Relaxed structures from a DFT study of interstitial O in a stack of monoclinic HfO2(001) between Ti3AlC(001) electrodes

They can include metastable forms and reference structures, such as a clean host or a free molecule. Learned potentials proposed many of the starting structures, and made any amorphous part.

A periodic cell (Al24C16Hf60O121Ti56, net moment 0.5 μB), relaxed in r2SCAN:
277
Lattice="11.465 0 0 0.1213 11.555 0 -0.1703 -0.0264 27.0617" pbc="T T T"
Al 5.256 0.045 0.016
Al 10.992 0.042 0.042
Ti 5.617 3.126 0.002
Ti 2.573 6.101 0.039
Al 8.358 8.859 0.014
Al 8.275 3.104 0.219
Al 5.416 5.806 0.205
Al 2.535 8.828 0.173
Ti 1.087 1.616 1.809
Ti 6.851 10.248 1.849
Ti 3.915 1.572 1.869
Ti 1.06 4.481 1.875
Ti 9.747 7.301 1.93
C 2.45 0.135 1.966
C 8.201 0.122 2.027
Ti 9.681 1.536 2.023
Ti 6.76 1.554 2.033
Ti 3.896 4.403 2.005
Ti 6.911 7.399 1.965
C 5.422 8.778 1.997
C 11.16 8.78 2.017
Ti 4.015 10.24 2.025
Ti 9.692 10.192 1.956
Ti 1.097 10.272 2.047
C 5.366 3.017 2.094
C 11.101 3.014 2.055
Ti 9.72 4.489 2.126
C 2.529 5.893 2.12
C 8.274 5.905 2.101
Ti 1.086 7.317 2.084
Ti 4.017 7.301 2.117
Ti 6.799 4.489 2.223
O 11.139 5.896 2.364
Ti 8.136 0.037 4.105
Al 5.329 0.118 4.117
Al 11.057 0.135 4.091
Ti 2.499 0.237 4.071
Al 2.495 3.006 4.133
Al 2.57 8.783 4.118
Ti 5.528 8.837 4.106
Al 8.289 8.779 4.127
Ti 11.073 8.812 4.134
Ti 5.269 2.943 4.18
Al 8.243 2.989 4.166
Ti 11.209 2.962 4.162
Ti 2.553 5.788 4.207
Al 5.398 5.904 4.191
Ti 8.239 5.994 4.249
Al 11.133 5.892 4.3
Ti 1.113 10.253 6.06
C 2.468 0.121 6.168
C 8.202 0.109 6.189
Ti 9.673 1.526 6.16
Ti 6.82 4.45 6.224
Ti 4.001 7.325 6.189
C 5.431 8.784 6.188
C 11.153 8.778 6.24
Ti 9.698 10.185 6.198
Ti 4.046 10.267 6.194
Ti 6.737 1.495 6.282
Ti 1.095 1.605 6.296
C 5.382 2.992 6.282
C 11.095 3.005 6.261
Ti 3.919 4.418 6.304
Ti 9.698 4.461 6.256
C 2.527 5.901 6.316
Ti 1.096 7.33 6.252
Ti 6.896 7.381 6.341
Ti 3.922 1.547 6.383
Ti 1.097 4.437 6.413
C 8.264 5.9 6.424
Ti 9.699 7.353 6.4
Ti 6.867 10.227 6.369
Al 2.563 8.889 8.037
Al 11.03 0.04 8.102
Al 8.265 2.921 8.083
Al 5.39 5.863 8.162
Ti 2.267 -0.003 8.276
Al 5.293 0.074 8.347
Ti 8.267 0.179 8.3
Al 2.572 3.071 8.297
Al 11.1 5.869 8.252
Ti 5.37 8.634 8.274
Ti 11.091 2.765 8.384
Ti 5.329 3.182 8.367
Ti 2.628 6.165 8.446
Al 8.398 8.944 8.427
Ti 11.316 8.957 8.351
Ti 8.304 5.506 8.571
O 3.562 3.205 9.914
O 10.298 5.856 9.946
O 2.458 0.714 10.025
O 5.73 8.272 10.142
O 8.022 0.927 10.161
O 0.235 2.378 10.344
O 11.275 8.613 10.281
O 5.266 11.482 10.301
O 2.564 6.739 10.468
O 7.596 4.834 10.552
Hf 6.407 6.433 10.895
Hf 1.813 8.544 10.88
Hf 4.038 1.554 11.021
Hf 10.934 4.129 10.958
Hf 7.764 2.838 11.112
Hf 8.829 10.925 11.095
Hf 0.836 0.645 11.244
Hf 3.198 4.943 11.205
Hf 10.134 7.366 11.355
Hf 5.431 9.778 11.382
O 5.813 2.519 11.485
O 8.119 7.268 11.633
O 10.389 0.107 11.733
O 1.222 4.695 11.698
O 3.487 9.413 11.68
O 5.09 5.376 12.099
O 9.617 3.098 12.161
O 7.345 10.051 12.245
O 2.733 0.766 12.442
O 0.56 7.61 12.41
O 3.532 3.171 12.547
O 1.236 10.177 12.474
O 10.393 5.592 12.578
O 5.839 7.855 12.649
O 8.098 0.918 12.653
O 9.707 8.765 12.901
O 0.475 1.662 13.05
O 7.382 3.836 13.069
O 2.868 6.055 13.135
O 5.098 10.834 13.174
Hf 5.41 3.547 13.441
Hf 9.957 1.235 13.521
Hf 0.87 5.832 13.546
Hf 7.715 8.195 13.495
Hf 3.074 10.46 13.527
Hf 9.082 4.547 13.886
Hf 4.536 6.847 13.918
Hf 0.009 9.175 13.894
Hf 6.895 11.51 13.938
Hf 2.233 2.226 13.975
O 5.796 1.728 14.245
O 1.287 4.004 14.325
O 8.222 6.39 14.271
O 3.573 8.622 14.287
O 10.577 11.006 14.335
O 5.461 5.155 14.833
O 10.002 2.878 14.851
O 0.915 7.468 14.943
O 7.795 9.806 14.875
O 3.105 0.511 14.974
O 8.474 0.802 15.196
O 3.897 3.114 15.168
O 10.818 5.422 15.173
O 6.267 7.741 15.2
O 1.656 10.035 15.164
O 8.077 4.264 15.721
O 10.355 8.819 15.67
O 1.15 1.907 15.779
O 3.576 6.573 15.814
O 5.915 11.218 15.81
Hf 4.784 1.424 16.134
Hf 0.233 3.737 16.132
Hf 7.149 6.061 16.128
Hf 2.58 8.341 16.148
Hf 9.484 10.662 16.123
Hf 8.54 2.443 16.529
Hf 3.981 4.725 16.549
Hf 10.888 7.049 16.548
Hf 1.642 0.1 16.585
Hf 6.322 9.367 16.559
O 6.528 2.174 16.884
O 1.972 4.472 16.9
O 4.312 9.112 16.9
O 11.221 11.313 16.949
O 8.879 6.715 16.958
O 10.424 2.703 17.477
O 5.88 5.029 17.506
O 1.319 7.317 17.537
O 8.222 9.639 17.521
O 3.546 0.392 17.553
O 8.826 0.556 17.775
O 4.257 2.85 17.769
O 11.174 5.177 17.796
O 6.617 7.488 17.805
O 2.056 9.78 17.825
O 1.27 1.1 18.409
O 8.169 3.489 18.354
O 3.626 5.683 18.441
O 10.517 8.113 18.356
O 5.953 10.333 18.424
Hf 10.718 0.823 18.743
Hf 6.164 3.152 18.727
Hf 1.611 5.447 18.761
Hf 8.51 7.776 18.778
Hf 3.953 10.068 18.783
Hf 3.015 1.809 19.182
Hf 9.892 4.174 19.161
Hf 5.359 6.464 19.19
Hf 0.78 8.75 19.199
Hf 7.695 11.078 19.173
O 6.638 1.335 19.52
O 2.012 3.577 19.498
O 4.355 8.227 19.535
O 11.36 10.58 19.609
O 9.064 6.025 19.672
O 10.775 2.487 20.047
O 1.679 7.074 20.135
O 3.902 0.129 20.153
O 6.287 4.769 20.159
O 8.59 9.399 20.157
O 4.699 2.732 20.342
O 9.258 0.397 20.363
O 0.146 5.022 20.436
O 7.029 7.348 20.41
O 2.47 9.635 20.529
O 8.8 3.844 20.951
O 11.15 8.406 21.003
O 6.657 10.799 21.007
O 1.967 1.478 21.073
O 4.379 6.173 21.059
Hf 5.544 1.005 21.332
Hf 1.021 3.306 21.332
Hf 7.932 5.655 21.442
Hf 3.414 7.941 21.434
Hf 10.293 10.274 21.395
Hf 9.238 2.038 21.713
Hf 4.871 4.319 21.79
Hf 0.245 6.638 21.819
Hf 7.116 8.989 21.832
Hf 2.485 11.219 21.912
O 2.825 3.938 22.107
O 7.285 1.634 22.218
O 5.102 8.733 22.207
O 0.522 10.892 22.357
O 11.126 2.319 22.537
O 9.743 5.948 22.51
O 2.118 6.863 22.668
O 4.255 0.033 22.778
O 6.693 4.635 22.834
O 9.077 9.217 22.769
O 9.568 0.221 22.934
O 5.042 2.451 22.889
O 7.44 7.188 22.959
O 0.585 4.723 23.085
O 2.851 9.347 23.285
O 8.856 3.122 23.571
O 11.335 7.76 23.601
O 4.441 5.307 23.658
O 6.789 10.072 23.674
O 1.948 0.707 23.847
Hf -0.058 0.811 23.945
Hf 2.505 4.878 23.921
Hf 6.971 2.539 24.087
Hf 9.327 7.355 24.071
Hf 4.804 9.8 24.11
Hf 10.388 4.188 24.211
Hf 3.773 1.591 24.314
Hf 6.125 6.2 24.428
Hf 8.652 10.663 24.38
Hf 1.619 8.147 24.497
O 5.315 7.991 24.871
O 7.62 0.809 24.954
O 2.647 3.204 25.017
O 11.167 2.53 25.069
O 8.102 6.062 25.069
O 2.241 6.392 25.17
O 5.345 2.384 25.306
O 10.595 11.212 25.301
O 9.048 8.852 25.422
O 4.289 11.465 25.411
Al 10.847 5.803 26.711
Ti 5.153 8.513 26.911
Ti 2.524 11.451 26.936
Ti 7.893 0.382 26.987
Al 2.408 3.036 26.951
Ti 10.862 3.024 26.956
Ti 7.949 5.699 26.999
Ti 11.027 8.729 26.96

A periodic cell (Al24C16Hf60O121Ti56, net moment 1.3 μB), relaxed in r2SCAN:
277
Lattice="11.465 0 0 0.1213 11.555 0 -0.1703 -0.0264 27.0617" pbc="T T T"
Al 5.25 0.037 0.009
Al 10.992 0.064 0.054
Ti 2.572 6.074 0.059
Al 8.266 3.098 0.218
Al 5.39 5.797 0.209
Al 2.517 8.812 0.176
Ti 3.868 1.594 1.843
Ti 1.113 4.402 1.838
Ti 6.875 10.194 1.825
Ti 1.036 1.569 1.86
Ti 9.622 7.396 1.861
C 2.438 0.121 1.959
C 8.181 0.123 2.021
Ti 6.701 1.503 2
Ti 1.012 7.266 2.031
Ti 6.83 7.342 1.988
C 5.392 8.767 1.984
C 11.13 8.787 1.981
Ti 9.72 10.246 1.963
Ti 4.037 10.267 2.001
Ti 9.624 1.584 2.087
C 5.35 3.001 2.083
C 11.086 2.998 2.09
Ti 3.912 4.425 2.054
Ti 9.726 4.515 2.097
C 8.245 5.905 2.057
Ti 1.125 10.218 2.072
Ti 6.818 4.44 2.225
C 2.507 5.884 2.154
Ti 3.942 7.326 2.164
Al 10.928 6.074 3.912
Ti 8.088 0.023 4.098
Al 5.317 0.101 4.107
Al 11.058 0.146 4.085
Ti 2.528 0.188 4.072
Al 2.55 2.916 4.092
Al 8.25 3 4.143
Ti 11.039 8.723 4.099
Al 2.526 8.756 4.092
Al 8.267 8.781 4.113
Ti 5.5 8.859 4.093
Ti 5.284 2.884 4.171
Ti 11.342 3.275 4.184
Ti 2.212 5.623 4.224
Al 5.354 5.88 4.173
Ti 8.283 5.995 4.202
O 0.364 5.156 5.221
Ti 1.15 10.158 6.042
Ti 9.607 1.595 6.082
Ti 3.87 7.366 6.083
C 2.448 0.082 6.186
C 8.199 0.098 6.183
Ti 1.047 1.536 6.234
Ti 6.876 4.384 6.168
Ti 9.926 4.668 6.239
C 11.152 8.741 6.225
C 5.399 8.753 6.174
Ti 9.753 10.23 6.165
Ti 4.077 10.288 6.193
Ti 6.686 1.435 6.272
C 11.08 2.947 6.324
C 5.378 2.978 6.276
Ti 3.939 4.415 6.273
Ti 0.842 7.057 6.273
Ti 6.801 7.288 6.269
Ti 3.86 1.58 6.394
C 2.557 5.872 6.402
C 8.259 5.873 6.383
Ti 6.916 10.141 6.371
Ti 9.56 7.458 6.481
Ti 1.255 4.233 6.751
Al 8.265 2.938 8.016
Al 2.53 8.85 7.984
Al 11.03 0.03 8.08
Al 5.383 5.86 8.111
Ti 5.311 8.579 8.246
Al 5.28 0.056 8.313
Ti 8.269 0.221 8.288
Al 11.064 5.874 8.338
Ti 11.311 8.955 8.345
Ti 2.372 11.497 8.287
Ti 11.023 2.733 8.42
Ti 5.363 3.198 8.352
Al 2.598 2.764 8.546
Ti 8.251 5.5 8.543
Ti 2.615 6.191 8.498
Al 8.396 9.008 8.484
O 2.412 1.201 9.848
O 3.843 3.281 9.912
O 10.267 5.852 9.989
O 5.77 8.289 10.113
O 8.013 0.929 10.164
O 11.261 8.614 10.271
O 5.197 11.466 10.261
O 0.106 2.341 10.352
O 7.533 4.801 10.495
O 2.554 6.752 10.484
Hf 6.41 6.446 10.876
Hf 1.801 8.593 10.866
Hf 4.102 1.57 11.029
Hf 10.952 4.133 10.975
Hf 7.782 2.837 11.111
Hf 8.842 10.928 11.088
Hf 0.859 0.623 11.162
Hf 3.214 4.962 11.207
Hf 10.139 7.377 11.371
Hf 5.438 9.774 11.372
O 5.86 2.451 11.57
O 8.121 7.229 11.649
O 10.419 0.098 11.706
O 1.248 4.661 11.71
O 3.509 9.379 11.692
O 5.101 5.375 12.081
O 9.614 3.115 12.166
O 7.35 10.051 12.234
O 2.732 0.716 12.323
O 0.565 7.613 12.41
O 3.547 3.149 12.538
O 1.247 10.16 12.485
O 10.416 5.593 12.593
O 5.841 7.864 12.636
O 8.133 0.907 12.656
O 9.706 8.767 12.907
O 0.5 1.649 13.019
O 7.391 3.866 13.057
O 2.882 6.055 13.133
O 5.106 10.874 13.139
Hf 9.99 1.229 13.509
Hf 5.425 3.546 13.452
Hf 7.716 8.193 13.497
Hf 3.083 10.455 13.511
Hf 0.883 5.835 13.552
Hf 2.225 2.221 13.94
Hf 9.092 4.548 13.891
Hf 4.543 6.857 13.918
Hf 0.018 9.171 13.897
Hf 6.908 11.515 13.932
O 5.833 1.743 14.269
O 1.302 4.001 14.324
O 8.239 6.398 14.283
O 3.593 8.634 14.295
O 10.591 11.005 14.333
O 10.013 2.875 14.842
O 5.47 5.165 14.828
O 3.104 0.524 14.924
O 0.925 7.468 14.944
O 7.799 9.81 14.868
O 8.485 0.799 15.198
O 3.908 3.118 15.16
O 10.834 5.42 15.181
O 6.273 7.744 15.194
O 1.667 10.034 15.166
O 8.079 4.26 15.718
O 10.362 8.818 15.674
O 1.153 1.903 15.759
O 3.577 6.574 15.808
O 5.903 11.212 15.791
Hf 4.789 1.43 16.126
Hf 0.242 3.733 16.132
Hf 7.155 6.062 16.128
Hf 9.49 10.663 16.122
Hf 2.586 8.345 16.153
Hf 8.543 2.44 16.526
Hf 3.983 4.727 16.545
Hf 1.641 0.104 16.571
Hf 10.893 7.05 16.554
Hf 6.324 9.373 16.555
O 6.531 2.164 16.893
O 1.976 4.47 16.902
O 4.317 9.107 16.906
O 11.225 11.314 16.95
O 8.884 6.712 16.963
O 3.541 0.394 17.531
O 10.426 2.704 17.471
O 5.881 5.03 17.502
O 1.321 7.32 17.54
O 8.222 9.643 17.516
O 8.831 0.557 17.777
O 4.259 2.852 17.766
O 11.179 5.178 17.803
O 6.619 7.49 17.802
O 2.059 9.783 17.827
O 8.169 3.493 18.35
O 1.27 1.108 18.398
O 3.626 5.687 18.438
O 10.519 8.117 18.36
O 5.955 10.345 18.416
Hf 10.72 0.827 18.744
Hf 6.164 3.155 18.728
Hf 1.613 5.448 18.767
Hf 8.509 7.781 18.778
Hf 3.954 10.073 18.782
Hf 3.013 1.814 19.176
Hf 9.888 4.179 19.16
Hf 5.356 6.47 19.189
Hf 0.781 8.756 19.203
Hf 7.695 11.085 19.174
O 6.641 1.343 19.527
O 2.009 3.58 19.502
O 4.354 8.234 19.538
O 11.365 10.587 19.615
O 9.061 6.03 19.672
O 10.772 2.495 20.043
O 3.904 0.138 20.14
O 1.677 7.079 20.139
O 6.28 4.775 20.157
O 8.587 9.406 20.152
O 4.694 2.738 20.34
O 9.26 0.405 20.367
O 0.145 5.025 20.447
O 7.025 7.353 20.408
O 2.468 9.642 20.533
O 8.795 3.849 20.95
O 11.152 8.414 21.011
O 6.651 10.805 21.005
O 1.965 1.479 21.068
O 4.371 6.176 21.058
Hf 5.539 1.011 21.332
Hf 1.01 3.305 21.338
Hf 7.923 5.658 21.438
Hf 3.404 7.944 21.436
Hf 10.294 10.284 21.4
Hf 9.241 2.046 21.719
Hf 4.857 4.323 21.79
Hf 0.236 6.64 21.825
Hf 7.108 8.995 21.827
Hf 2.471 11.224 21.916
O 2.807 3.947 22.111
O 7.284 1.641 22.222
O 5.094 8.737 22.203
O 0.515 10.896 22.374
O 11.132 2.296 22.525
O 9.731 5.963 22.501
O 2.109 6.859 22.675
O 4.243 0.034 22.774
O 6.681 4.639 22.83
O 9.067 9.224 22.759
O 9.564 0.23 22.939
O 5.033 2.454 22.886
O 7.425 7.194 22.96
O 0.552 4.726 23.12
O 2.843 9.339 23.285
O 8.859 3.144 23.576
O 11.324 7.754 23.617
O 4.428 5.309 23.659
O 6.78 10.074 23.671
O 1.94 0.71 23.86
Hf 2.486 4.881 23.927
Hf -0.065 0.837 23.966
Hf 6.97 2.548 24.085
Hf 9.309 7.364 24.059
Hf 4.795 9.796 24.105
Hf 3.771 1.589 24.318
Hf 10.342 4.257 24.269
Hf 6.115 6.19 24.424
Hf 8.643 10.674 24.369
Hf 1.615 8.141 24.504
O 5.31 7.988 24.868
O 7.611 0.816 24.954
O 2.642 3.204 25.015
O 8.118 6.021 25.04
O 11.143 2.574 25.073
O 2.234 6.388 25.187
O 5.344 2.387 25.301
O 10.57 11.235 25.314
O 9.058 8.87 25.405
O 4.297 11.459 25.405
Al 2.389 3.027 26.941
Al 10.847 5.822 26.923
Ti 5.129 8.492 26.904
Ti 10.996 8.771 26.944
Ti 2.5 11.433 26.929
Ti 7.894 0.377 26.981
Ti 10.853 3.01 26.981
Ti 7.924 5.692 26.976
Al 8.171 8.846 27.043
Ti 5.43 3.101 27.057
